Relaxed point defects in ZnAgInTe3 (I-42d)

Each is one defect in a periodic cell, named by the atoms that it adds and removes. Nearby atoms may have rearranged, and its site needn't be the most stable one. Unless it was free, the lattice is the bulk crystal's, which may come from another functional.

One Te vacancy (Ag16In16Te47Zn16), relaxed in r2SCAN+rVV10:
95
Lattice="0 -12.6397 0 -12.6397 18.9596 0 3.1599 22.1195 -18.9662" pbc="T T T"
Zn -0.014 18.941 -18.915
Zn -3.139 22.106 -18.905
Zn 3.128 22.123 -18.935
Zn -6.314 25.287 -18.878
Zn 0.09 25.282 -18.859
Zn -6.318 31.591 -18.896
Zn -3.238 28.426 -18.842
Zn -9.46 34.658 -18.843
Te 1.614 17.366 -17.476
Te -4.75 23.66 -17.451
Te -1.579 26.849 -17.463
Te -7.941 26.909 -17.47
Te -1.574 20.529 -17.429
Te -4.869 29.975 -17.377
Te 1.768 11.134 -17.341
Te -7.971 32.986 -17.316
Ag -3.198 18.921 -15.852
Ag -9.539 25.345 -15.857
In 0.111 15.709 -15.796
In -6.333 22.046 -15.783
In 0.032 22.175 -15.817
Ag -3.27 25.37 -15.849
In -6.829 28.763 -15.598
Ag -8.789 30.955 -15.27
Te 1.818 13.981 -14.304
Te -4.87 27.071 -14.323
Te -1.726 11.062 -14.225
Te -1.517 17.376 -14.222
Te -7.983 23.701 -14.224
Te 1.815 8.14 -14.142
Te -4.867 20.331 -14.128
Ag -8.791 29.092 -13.172
In -6.826 18.645 -12.852
In 0.111 6.409 -12.654
In -6.332 25.357 -12.665
In 0.035 12.582 -12.631
Ag -3.2 15.829 -12.592
Ag -3.267 22.032 -12.605
Ag -9.537 22.059 -12.592
Te 1.771 10.985 -11.104
Te -4.869 17.424 -11.076
Te -7.978 27.052 -11.133
Te 1.616 4.753 -10.971
Te -1.575 7.916 -10.989
Te -4.745 11.103 -10.999
Te -1.568 14.229 -11.015
Te -7.939 20.493 -10.978
Zn -3.237 6.338 -9.618
Zn 0.092 9.477 -9.585
Zn -6.325 15.811 -9.559
Zn -6.308 22.116 -9.575
Zn -9.462 25.378 -9.6
Zn -0.009 3.177 -9.528
Zn -3.133 12.651 -9.541
Zn -9.51 18.958 -9.513
Te -7.901 11.1 -8.15
Te -1.652 4.764 -8.132
Te -4.744 7.906 -8.087
Te -1.523 11.065 -8.12
Te -4.753 14.207 -8.098
Te -11.088 20.533 -8.058
Te -11.046 26.85 -8.053
Te -7.904 17.389 -8.049
Ag -0.064 6.314 -6.49
Ag -6.331 12.628 -6.466
Ag 0.003 -0.025 -6.413
In -3.187 3.169 -6.392
Ag -6.313 6.33 -6.443
In -3.122 9.485 -6.405
In -9.481 22.164 -6.415
In -9.454 15.795 -6.34
Te -1.598 1.521 -4.759
Te -7.915 7.86 -4.768
Te -4.74 11.113 -4.768
Te -11.079 11.16 -4.774
Te -4.741 4.815 -4.723
Te -1.598 7.82 -4.725
Te -7.869 14.135 -4.71
Te -11.066 17.414 -4.703
In -0.003 -3.2 -3.062
Ag -3.184 0.001 -3.062
In -6.281 3.148 -3.067
In 0.01 3.159 -3.135
In -6.336 9.486 -3.11
Ag -9.467 6.328 -3.048
Ag -3.2 6.349 -2.987
Ag -9.503 12.647 -3.03
Te -1.568 -7.888 -1.421
Te -1.613 -1.575 -1.417
Te -4.684 1.568 -1.353
Te -7.91 4.737 -1.401
Te -11.066 7.894 -1.432
Te -4.814 7.886 -1.359
Te -7.911 11.077 -1.396
Te -11.063 14.175 -1.335
